Relaxed surfaces of Te3Cd2O8 (C2/c)

Miller indices refer to the conventional cell with roughly a = 13.2 Å, b = 5.6 Å, c = 12.2 Å, beta = 97.2°. A slab's termination, or an adsorbate's site, needn't be the most stable one. Unless it was free, the lattice is the bulk crystal's, which may come from another functional.

A (001) slab (4 Cd, 16 O and 6 Te atoms), relaxed in r2SCAN:
26
Lattice="5.6378 0 0 -2.8189 6.6622 0 0 0 25.7705" pbc="T T F"
O 0.106 4.937 7.14
Te -0.788 3.386 7.569
O 5.103 0.545 8.685
Cd 1.698 5.12 8.687
O 0.608 2.949 8.792
O 3.648 4.008 8.874
Te 0.675 1.165 9.943
O 0.725 5.193 10.708
Cd -1.17 4.05 11.031
O -2.348 6.081 11.105
O -0.447 1.974 11.208
Te 1.738 5.649 12.214
O 2.667 3.997 12.504
O 0.152 4.194 13.267
Te 1.081 2.542 13.556
O -2.372 6.217 14.563
O -0.471 2.11 14.666
Cd -1.649 4.141 14.739
O 2.094 2.998 15.062
Te 4.963 0.364 15.828
O -0.829 4.183 16.897
O 2.211 5.242 16.979
O 0.535 0.984 17.086
Cd 1.121 3.071 17.083
Te -2.031 4.805 18.202
O 2.713 3.254 18.631

A (110) slab (8 Cd, 32 O and 12 Te atoms), relaxed in r2SCAN:
52
Lattice="7.2341 0 0 -1.4079 12.0993 0 0 0 25.3007" pbc="T T F"
O -0.26 4.135 7.176
Cd 6.771 2.239 8.14
Te 0.077 5.533 8.343
O 6.274 0.147 8.663
O 5.563 6.14 8.657
O -0.29 10.39 8.761
O 1.41 2.139 9.302
O 4.887 2.565 9.269
Te 1.383 9.296 9.353
Te 4.082 1.018 9.941
O -0.037 4.473 9.941
Cd 5.299 8.026 9.89
Te -1.246 11.504 9.981
O 0.265 7.98 10.068
O 2.948 8.031 10.113
O 2.652 4.601 10.219
Cd 4.853 4.561 10.257
O 4.904 10.084 10.561
Te 1.529 3.243 10.802
O 1.585 10.492 10.767
O 5.291 0.563 11.319
O 3.103 1.981 11.323
O 4.574 6.573 11.524
Te 2.708 6.961 11.716
Cd 3.337 10.478 12.162
O 5.176 3.933 12.418
O 2.847 8.422 12.883
Cd 4.686 1.877 13.139
Te 5.315 5.394 13.585
O 3.449 5.782 13.777
O 4.92 10.373 13.978
O 2.733 11.792 13.981
O 6.438 1.863 14.534
Te -0.74 9.112 14.498
O 3.119 2.271 14.74
Cd 3.17 7.794 15.044
O 5.371 7.754 15.081
O 5.075 4.323 15.187
O 0.524 4.375 15.233
Te 2.035 0.851 15.32
Cd 2.724 4.329 15.411
O 0.826 7.882 15.359
Te 3.941 11.337 15.359
Te 6.64 3.059 15.948
O 3.136 9.79 16.031
O -0.621 10.216 15.998
O 1.079 1.965 16.54
O 3.157 0.109 16.638
O 2.46 6.215 16.644
Te 0.712 6.822 16.958
Cd 1.252 10.116 17.16
O 1.049 8.22 18.124

A (111) slab (12 Cd, 48 O and 18 Te atoms), relaxed in r2SCAN:
78
Lattice="7.2341 0 0 0.789 13.3992 0 0 0 27.314" pbc="T T F"
O 1.046 0.76 7.104
Te 3.557 13.028 7.177
O 2.517 11.48 7.379
O 5.237 11.61 7.363
O 6.306 2.63 7.632
Cd 7.632 11.655 7.56
O 7.041 6.885 7.684
Cd 6.783 4.78 7.973
O 6.815 9.712 8.179
Te 4.93 9.976 8.36
Te 0.151 1.491 8.651
O 7.096 13.352 8.757
O 2.994 0.206 8.928
O 1.442 4.22 8.973
O 4.845 4.677 9.05
Te 4.053 2.988 9.15
Te 7.382 7.76 9.281
O 5.577 8.104 9.834
O 4.884 10.849 10.003
O 5.311 2.07 10.235
O 7.179 6.087 10.345
Cd 5.466 13.058 10.26
O 3.12 3.358 10.794
Te 1.491 4.734 10.776
Cd 4.856 6.106 10.78
O 2.643 6.193 10.772
Cd 5.281 9.514 11.803
Te 1.396 10.831 11.87
O 6.956 12.187 11.871
O 7.475 9.382 12.016
O 2.919 9.406 12.093
O 4.051 0.23 12.396
Cd 4.7 2.595 12.404
O 5.215 4.764 12.554
O 4.562 7.511 12.747
Te 2.7 7.757 13.109
O 5.074 10.976 13.492
Te 5.999 12.596 13.506
O 1.612 11.416 13.628
O 6.411 1.983 13.686
Te 2.024 0.803 13.808
O 2.949 2.423 13.822
Te 5.323 5.642 14.205
O 3.461 5.888 14.567
O 2.808 8.635 14.76
Cd 3.323 10.805 14.91
O 3.973 13.17 14.918
O 5.104 3.993 15.221
O 0.548 4.018 15.298
O 1.067 1.212 15.443
Te 6.627 2.568 15.444
Cd 2.742 3.885 15.511
O 5.38 7.206 16.542
Cd 3.167 7.293 16.534
Te 6.532 8.666 16.538
O 4.903 10.041 16.52
O 0.844 7.312 16.969
Cd 2.557 0.341 17.054
O 2.712 11.329 17.079
O 3.14 2.55 17.311
O 2.446 5.296 17.48
Te 0.641 5.639 18.033
Te 3.97 10.411 18.164
O 3.179 8.722 18.264
O 6.581 9.179 18.341
O 5.029 13.193 18.386
O 0.927 0.047 18.557
Te 7.872 11.908 18.663
Te 3.093 3.423 18.954
O 1.208 3.687 19.135
Cd 1.24 8.619 19.341
O 0.982 6.514 19.63
O 1.717 10.769 19.682
Cd 0.391 1.744 19.754
O 5.506 1.92 19.935
O 2.786 1.789 19.952
Te 4.466 0.371 20.137
O 6.977 12.639 20.21

A (112) slab (12 Cd, 48 O and 18 Te atoms), relaxed in r2SCAN:
78
Lattice="7.2341 0 0 2.9859 16.3279 0 0 0 27.6976" pbc="T T F"
O 1.776 0.033 7.334
O 4.468 0.163 7.409
O 9.007 14.333 7.436
Te 2.765 1.588 7.671
Te 7.202 14.641 7.731
Cd 9.906 16.289 7.651
O 1.087 2.68 7.957
O 6.294 4.243 8.925
O 6.357 1.32 9.231
O 2.992 1.514 9.515
Te 7.353 2.869 9.629
O 7.22 14.765 9.603
Cd 6.817 6.231 9.821
O 7.029 8.345 10.083
Te 4.072 4.192 10.444
Cd 4.693 0.571 10.525
O 1.487 5.432 10.625
O 4.877 5.833 10.827
Cd 7.496 13.102 11.089
O 5.338 2.98 11.199
O 5.116 12.958 11.225
O 2.423 12.862 11.327
O 6.756 10.963 11.359
Te 3.539 14.343 11.417
Te 4.879 11.069 11.662
O 9.107 15.628 11.842
Te 7.387 8.773 11.852
O 3.174 4.101 12.14
O 7.212 6.862 12.428
Te 1.512 5.446 12.506
O 5.576 8.903 12.492
O 4.028 0.558 12.722
Cd 4.88 6.712 12.893
O 2.675 6.819 12.95
O 7.246 14.035 13.073
O 3.871 14.518 13.246
Cd 4.751 2.903 13.413
O 4.811 11.4 13.495
Te 8.157 15.594 13.548
Te 2.063 0.734 14.15
O 5.409 4.928 14.203
Cd 5.469 13.425 14.285
O 6.349 1.81 14.452
O 2.974 2.293 14.624
O 7.545 9.509 14.748
Cd 5.34 9.616 14.804
O 6.192 15.77 14.976
O 4.644 7.425 15.206
Te 8.708 10.882 15.191
O 3.008 9.466 15.27
O 7.046 12.226 15.558
Te 2.833 7.554 15.846
O 1.113 0.7 15.856
Te 5.341 5.259 16.035
Te 6.681 1.985 16.28
O 3.464 5.365 16.338
O 7.797 3.465 16.37
O 5.104 3.37 16.473
O 4.882 13.348 16.499
Cd 2.724 3.226 16.609
O 5.343 10.495 16.871
O 8.733 10.896 17.073
Cd 5.527 15.757 17.173
Te 6.148 12.136 17.254
O 3.191 7.983 17.615
Cd 3.403 10.096 17.876
O 3 1.563 18.095
Te 2.867 13.459 18.069
O 7.228 14.814 18.182
O 3.863 15.007 18.467
O 3.926 12.085 18.772
O 9.133 13.648 19.741
Cd 0.314 0.039 20.046
Te 3.018 1.687 19.967
Te 7.455 14.74 20.027
O 1.213 1.995 20.262
O 5.752 16.165 20.288
O 8.444 16.295 20.364
